Relaxed point defects in Mg2Sn2AsP3 (C2)

Each is one defect in a periodic cell, named by the atoms that it adds and removes. Nearby atoms may have rearranged, and its site needn't be the most stable one. Unless it was free, the lattice is the bulk crystal's, which may come from another functional.

Cr in place of one Sn atom (As6CrMg12P18Sn11, charge +2), relaxed in r2SCAN+rVV10:
48
Lattice="3.795 -8.8666 5.2883 3.795 8.8666 5.2883 -5.3907 0 10.6078" pbc="T T T"
P 1.263 -1.594 3.967
Mg -0.632 -0.02 4.587
As 3.789 7.33 5.301
As 3.936 -4.692 5.514
Mg 1.708 2.934 5.897
Mg 1.863 -2.981 6.031
P -0.167 1.405 6.638
Cr 4.44 -6.008 7.312
Sn 4.4 -0.025 7.336
Sn 4.396 5.793 7.308
P 2.686 -7.188 7.92
P 2.387 4.381 7.871
P 2.48 -1.5 7.975
Sn 0.5 -5.911 8.567
Sn 0.485 -0.074 8.583
Sn 0.464 5.848 8.58
P 4.986 -4.623 8.936
P -1.448 -1.546 9.24
P 5.004 1.452 9.297
Mg 3.174 -2.958 9.923
Mg -3.36 -0.025 9.931
Mg 3.027 2.955 9.878
As 1.146 -4.442 10.595
As 0.985 1.474 10.607
As 1.111 7.387 10.559
Mg -0.919 -2.963 11.27
Mg 5.635 0.036 11.317
Mg -1.06 2.972 11.275
P 3.694 -1.489 11.943
P 3.684 4.39 11.887
P -2.806 -4.5 12.009
P -3.093 1.491 12.076
Sn 1.698 -5.995 12.6
Sn 1.71 -0.054 12.578
Sn 1.726 5.861 12.568
P -0.272 -1.487 13.219
P -0.232 4.378 13.227
P -0.245 -7.446 13.273
Sn -2.169 5.852 13.834
Sn -2.212 -6.034 13.913
Sn -2.223 -0.072 13.956
P 2.288 -4.466 14.514
P 2.41 1.418 14.512
Mg 0.389 -2.923 15.201
Mg 0.481 2.949 15.212
As -1.582 1.505 15.911
Mg 2.887 -0.01 16.564
P 0.926 -1.51 17.235

Cr in place of one Sn atom (As6CrMg12P18Sn11, atomic moments summing to 1.9 μB), loosely relaxed in r2SCAN+rVV10:
48
Lattice="3.795 -8.8666 5.2883 3.795 8.8666 5.2883 -5.3907 0 10.6078" pbc="T T T"
P 1.269 -1.577 3.973
Mg -0.634 0.005 4.57
As 3.797 1.481 5.292
As 3.885 -4.614 5.471
Mg 1.727 2.953 5.896
Mg 1.86 -3.003 6.008
P -0.161 1.419 6.644
Cr 4.432 -6.016 7.331
Sn 4.415 -0.04 7.312
Sn 4.403 5.822 7.305
P 2.602 -7.288 7.913
P 2.417 4.379 7.897
P 2.468 -1.497 7.955
Sn 0.534 -5.964 8.558
Sn 0.488 -0.066 8.58
Sn 0.478 5.844 8.575
P 5.001 -4.58 9.043
P -1.458 -1.525 9.249
P 5.029 1.435 9.266
Mg 3.158 -2.99 9.889
Mg -3.373 0.016 9.942
Mg 3.076 2.948 9.894
As 1.102 -4.435 10.586
As 1.033 1.47 10.607
As 1.117 7.388 10.562
Mg -0.934 -2.961 11.287
Mg 5.625 0.029 11.308
Mg -1.026 2.952 11.289
P 3.678 -1.518 11.92
P 3.671 4.394 11.918
P -3.004 1.486 12.027
Sn 1.691 -5.98 12.594
Sn 1.709 -0.075 12.589
Sn 1.718 5.859 12.582
P -0.255 -7.433 13.249
P -0.241 4.396 13.229
P -0.263 -1.509 13.256
Sn -2.224 -0.051 13.893
Sn -2.218 5.823 13.868
Sn -2.194 -5.982 13.954
P 2.311 -4.472 14.524
P 2.378 1.431 14.507
Mg 0.377 -2.966 15.24
Mg 0.453 2.952 15.209
As -1.594 7.344 15.894
Mg 2.884 0.002 16.553
P 0.959 -1.511 17.241
P 0.968 4.362 17.284

Cr in place of one Sn atom (As6CrMg12P18Sn11, charge -2, atomic moments summing to 3.1 μB), loosely relaxed in r2SCAN+rVV10:
48
Lattice="3.795 -8.8666 5.2883 3.795 8.8666 5.2883 -5.3907 0 10.6078" pbc="T T T"
P 1.259 -1.525 3.956
Mg -0.645 0.064 4.536
As 3.777 1.447 5.271
As 3.803 -4.574 5.437
Mg 1.837 -2.998 5.948
Mg 1.766 3.001 5.925
P -0.14 1.44 6.645
Cr 4.489 -6.02 7.34
Sn 4.414 -0.055 7.293
Sn 4.405 5.86 7.305
P 2.569 -7.294 7.903
P 2.455 -1.515 7.938
P 2.449 4.393 7.954
Sn 0.549 -6.006 8.563
Sn 0.497 -0.068 8.572
Sn 0.483 5.844 8.589
P 4.971 -4.528 9.182
P -1.447 -1.543 9.225
P 5.059 1.435 9.226
P -1.461 4.373 9.258
Mg 3.165 -2.971 9.911
Mg -3.339 0.005 9.923
Mg 3.129 2.935 9.92
As 1.089 -4.431 10.585
As 1.079 1.456 10.608
As 1.123 7.406 10.571
Mg -0.935 -2.96 11.287
Mg 5.63 0.068 11.316
Mg -1.024 2.883 11.3
P 3.687 -1.503 11.94
P 3.657 4.39 11.937
P -2.951 1.388 11.968
Sn 1.697 -5.969 12.59
Sn 1.71 -0.089 12.616
Sn 1.695 5.834 12.573
P -0.259 -7.416 13.239
P -0.288 4.408 13.212
P -0.211 -1.572 13.283
Sn -2.184 -0.07 13.822
Sn -2.185 -5.904 13.937
Sn -2.291 5.802 13.938
P 2.338 1.443 14.527
Mg 0.396 2.954 15.176
Mg 0.345 -3.033 15.277
As -1.584 7.378 15.891
Mg 2.864 0 16.56
P 0.934 4.379 17.217
P 0.964 -1.536 17.259

Cr in place of one Sn atom (As6CrMg12P18Sn11, charge -4, atomic moments summing to 3.1 μB), loosely relaxed in r2SCAN+rVV10:
48
Lattice="3.795 -8.8666 5.2883 3.795 8.8666 5.2883 -5.3907 0 10.6078" pbc="T T T"
P 1.277 -1.587 3.979
Mg -0.63 -0.011 4.575
As 3.718 1.408 5.277
As 3.8 7.461 5.316
As 3.865 -4.545 5.447
Mg 1.728 2.993 5.896
Mg 1.844 -3.049 5.974
P -0.154 1.426 6.657
Cr 4.604 -5.991 7.326
Sn 4.386 -0.05 7.33
Sn 4.391 5.88 7.289
P 2.866 -7.404 7.932
P 2.434 4.397 7.934
P 2.425 -1.525 7.959
Sn 0.572 -6.305 8.335
Sn 0.487 -0.051 8.607
Sn 0.471 5.867 8.573
P 5.004 -4.5 9.167
P -1.448 4.365 9.241
P -1.479 -1.489 9.271
P 5.053 1.457 9.265
Mg 3.11 -3.039 9.911
Mg 3.161 3.006 9.946
Mg -3.34 0.086 9.994
As 1.047 -4.591 10.426
As 1.024 7.484 10.538
As 1.156 1.465 10.614
Mg -0.901 -3.043 11.218
Mg -0.91 2.933 11.311
Mg 5.603 0.115 11.408
P 3.649 -1.507 11.916
P -2.793 1.464 11.984
P 3.623 4.446 11.96
Sn 1.669 -5.961 12.544
Sn 1.708 5.938 12.55
Sn 1.669 -0.1 12.656
P -0.229 -1.638 13.234
P -0.263 4.492 13.217
P -0.274 -7.403 13.26
Sn -2.197 -0.107 13.793
Sn -2.189 -5.865 13.956
Sn -2.281 5.85 13.982
P 2.191 1.414 14.583
Mg 0.302 2.957 15.161
Mg 0.374 -3.019 15.266
Mg 2.771 0.039 16.586
P 0.906 4.377 17.193
P 0.929 -1.534 17.281

Cr in place of one Sn atom (As6CrMg12P18Sn11, charge -3, atomic moments summing to 3.6 μB), loosely relaxed in r2SCAN+rVV10:
48
Lattice="3.795 -8.8666 5.2883 3.795 8.8666 5.2883 -5.3907 0 10.6078" pbc="T T T"
P 1.249 -1.525 3.963
Mg -0.674 0.059 4.52
As 3.744 1.427 5.273
As 3.853 -4.565 5.437
Mg 1.862 -3.024 5.936
Mg 1.756 3.015 5.897
P -0.142 1.444 6.628
Sn 4.416 -0.06 7.29
Sn 4.405 5.883 7.296
Cr 4.438 -6.051 7.383
P 2.49 -7.362 7.895
P 2.455 -1.528 7.933
P 2.46 4.394 7.941
Sn 0.511 -6.073 8.567
Sn 0.511 -0.06 8.559
Sn 0.491 5.84 8.589
P 5.01 -4.516 9.149
P -1.447 -1.511 9.236
P 5.069 1.431 9.222
P -1.44 4.363 9.269
Mg 3.161 -3.023 9.883
Mg 3.169 2.956 9.915
Mg -3.315 0.07 9.979
As 1.075 -4.46 10.567
As 1.132 1.464 10.586
As 1.112 7.402 10.582
Mg -0.934 -2.967 11.273
Mg 5.572 0.034 11.32
Mg -0.954 2.894 11.322
P 3.647 -1.555 11.922
P -2.877 1.47 11.988
P 3.665 4.389 11.957
Sn 1.696 -5.969 12.594
Sn 1.696 -0.101 12.606
Sn 1.71 5.844 12.588
P -0.257 -7.415 13.245
P -0.27 4.437 13.232
P -0.217 -1.585 13.27
Sn -2.197 -0.068 13.79
Sn -2.176 -5.881 13.95
Sn -2.276 5.84 13.965
P 2.261 1.43 14.538
Mg 0.341 2.951 15.187
Mg 0.365 -3.032 15.268
As -1.562 7.439 15.91
Mg 2.855 0.009 16.562
P 0.926 4.384 17.208
P 0.971 -1.531 17.255

Cr in place of one Sn atom (As6CrMg12P18Sn11, charge -1, atomic moments summing to 2.6 μB), loosely relaxed in r2SCAN+rVV10:
48
Lattice="3.795 -8.8666 5.2883 3.795 8.8666 5.2883 -5.3907 0 10.6078" pbc="T T T"
P 1.21 4.338 3.915
P 1.276 -1.563 3.976
Mg -0.634 0.038 4.542
As 3.786 1.472 5.28
As 3.862 -4.659 5.422
Mg 1.876 -3.036 5.985
Mg 1.762 2.984 5.97
P -0.143 1.426 6.643
Sn 4.41 -0.063 7.288
Sn 4.402 5.85 7.306
Cr 4.488 -5.944 7.384
P 2.613 -7.294 7.878
P 2.465 -1.521 7.95
P 2.444 4.397 7.964
Sn 0.574 -6 8.569
Sn 0.492 -0.079 8.571
Sn 0.482 5.852 8.585
P -1.455 -1.537 9.237
P 5.035 1.428 9.224
P -1.478 4.394 9.237
Mg 3.157 -2.976 9.928
Mg -3.367 0.007 9.91
Mg 3.104 2.933 9.927
As 1.092 -4.435 10.593
As 1.04 1.46 10.604
As 1.129 7.396 10.571
Mg -0.937 -2.955 11.291
Mg 5.62 0.059 11.303
Mg -1.046 2.925 11.286
P 3.678 -1.498 11.938
P -3.026 1.456 11.949
P 3.677 4.381 11.942
Sn 1.698 -5.98 12.59
Sn 1.704 -0.074 12.606
Sn 1.716 5.84 12.578
P -0.257 -7.439 13.212
P -0.265 4.4 13.214
P -0.269 -1.505 13.267
Sn -2.243 -0.023 13.839
Sn -2.195 -5.966 13.903
Sn -2.248 5.814 13.92
P 2.37 1.441 14.517
Mg 0.342 -3.003 15.241
Mg 0.43 2.953 15.183
As -1.588 7.373 15.897
Mg 2.866 -0.023 16.543
P 0.953 -1.549 17.247
P 0.944 4.376 17.238

Cr in place of one Sn atom (As6CrMg12P18Sn11, charge +1, atomic moments summing to 1.3 μB), loosely relaxed in r2SCAN+rVV10:
48
Lattice="3.795 -8.8666 5.2883 3.795 8.8666 5.2883 -5.3907 0 10.6078" pbc="T T T"
P 1.231 4.262 3.709
P 1.267 -1.594 3.97
Mg -0.628 -0.016 4.567
As 3.794 1.501 5.293
As 3.887 -4.659 5.494
Mg 1.708 2.945 5.912
Mg 1.866 -2.977 6.024
P -0.168 1.405 6.638
Cr 4.431 -6.014 7.331
Sn 4.408 -0.03 7.322
Sn 4.4 5.801 7.303
P 2.624 -7.239 7.904
P 2.403 4.377 7.894
P 2.482 -1.499 7.977
Sn 0.519 -5.942 8.564
Sn 0.49 -0.07 8.583
Sn 0.465 5.842 8.578
P -1.446 -1.537 9.249
P 5.021 1.444 9.282
Mg 3.168 -2.991 9.913
Mg -3.357 0.002 9.932
Mg 3.059 2.952 9.893
As 1.117 -4.436 10.595
As 1.014 1.472 10.607
As 1.115 7.39 10.557
Mg -0.932 -2.967 11.287
Mg 5.634 0.013 11.306
Mg -1.038 2.963 11.269
P 3.681 -1.509 11.932
P 3.685 4.397 11.906
P -3.041 1.499 12.062
Sn 1.691 -5.991 12.593
Sn 1.707 -0.064 12.586
Sn 1.724 5.867 12.574
P -0.273 -1.498 13.244
P -0.235 4.389 13.214
P -0.251 -7.441 13.258
Sn -2.19 5.842 13.848
Sn -2.198 -5.999 13.939
Sn -2.229 -0.059 13.92
P 2.288 -4.468 14.516
P 2.385 1.431 14.509
Mg 0.374 -2.939 15.226
Mg 0.46 2.956 15.203
As -1.581 7.34 15.899
Mg 2.885 0.002 16.553
P 0.947 -1.502 17.232
P 0.973 4.355 17.284

One Mg vacancy (As8Mg15P24Sn16), relaxed in r2SCAN+rVV10:
63
Lattice="-5.3907 0 10.6078 -18.3714 0 10.639 13.4769 -11.8221 -26.5195" pbc="T T T"
P 9.458 -10.585 -18.697
Sn 7.517 -9.07 -17.978
P 5.55 -10.454 -17.241
As 1.551 -10.332 -15.978
As 8.042 -7.514 -15.943
P -2.352 -10.408 -14.528
Sn -1.724 -11.82 -12.548
Sn 4.739 -8.955 -12.547
P 2.899 -10.556 -11.913
Mg 1.011 -8.927 -11.277
As 5.347 -7.37 -10.58
As -1.041 -10.353 -10.535
Mg -3.087 -8.878 -9.954
Mg 3.311 -5.834 -9.773
P -5.02 -10.491 -9.386
P 1.463 -7.494 -9.229
Sn -7.044 -9.007 -8.638
Sn -0.514 -6.041 -8.556
P -2.529 -7.467 -7.94
P 3.793 -4.271 -7.789
P -6.443 -7.496 -6.692
P 0.105 -4.544 -6.654
Mg -1.762 -8.898 -5.995
Mg -5.849 -8.858 -4.623
Mg 0.67 -5.907 -4.593
P -1.233 -7.496 -3.927
Sn -3.208 -6.022 -3.255
Sn -9.627 -8.908 -3.238
P -5.169 -7.464 -2.615
P -11.565 -10.428 -2.513
Sn -7.134 -5.942 -2.021
Sn -0.606 -3.114 -1.99
P -9.07 -7.412 -1.308
P -2.579 -4.534 -1.313
Mg -4.523 -3.018 -0.679
Mg -10.981 -5.84 -0.625
As -0.022 -1.499 -0.01
As -6.541 -4.5 0.055
Mg -8.543 -2.978 0.787
P -4.041 -1.573 1.317
P -10.548 -4.408 1.489
P -7.886 -1.502 2.74
Sn -9.871 -6.01 3.326
Sn -3.541 -2.666 3.602
Mg -13.745 -5.886 4.642
Mg -7.202 -3.06 4.649
As -9.281 -4.483 5.343
Mg -4.418 -0.445 5.814
Mg -11.348 -3.01 6.049
P -13.287 -4.46 6.693
P -6.557 -1.619 6.66
Sn -15.197 -2.727 7.15
Sn -8.503 -0.137 7.329
P -10.505 -1.559 7.933
P -16.971 -4.442 7.989
Sn -12.498 -0.174 8.61
P -14.396 -1.6 9.342
Mg -16.3 -0.061 9.952
Mg -7.478 -0.1 11.332
Sn -11.316 -0.066 12.554
Sn -17.967 -2.991 12.705
P -17.308 -1.363 14.673
As -19.255 -0.06 15.285
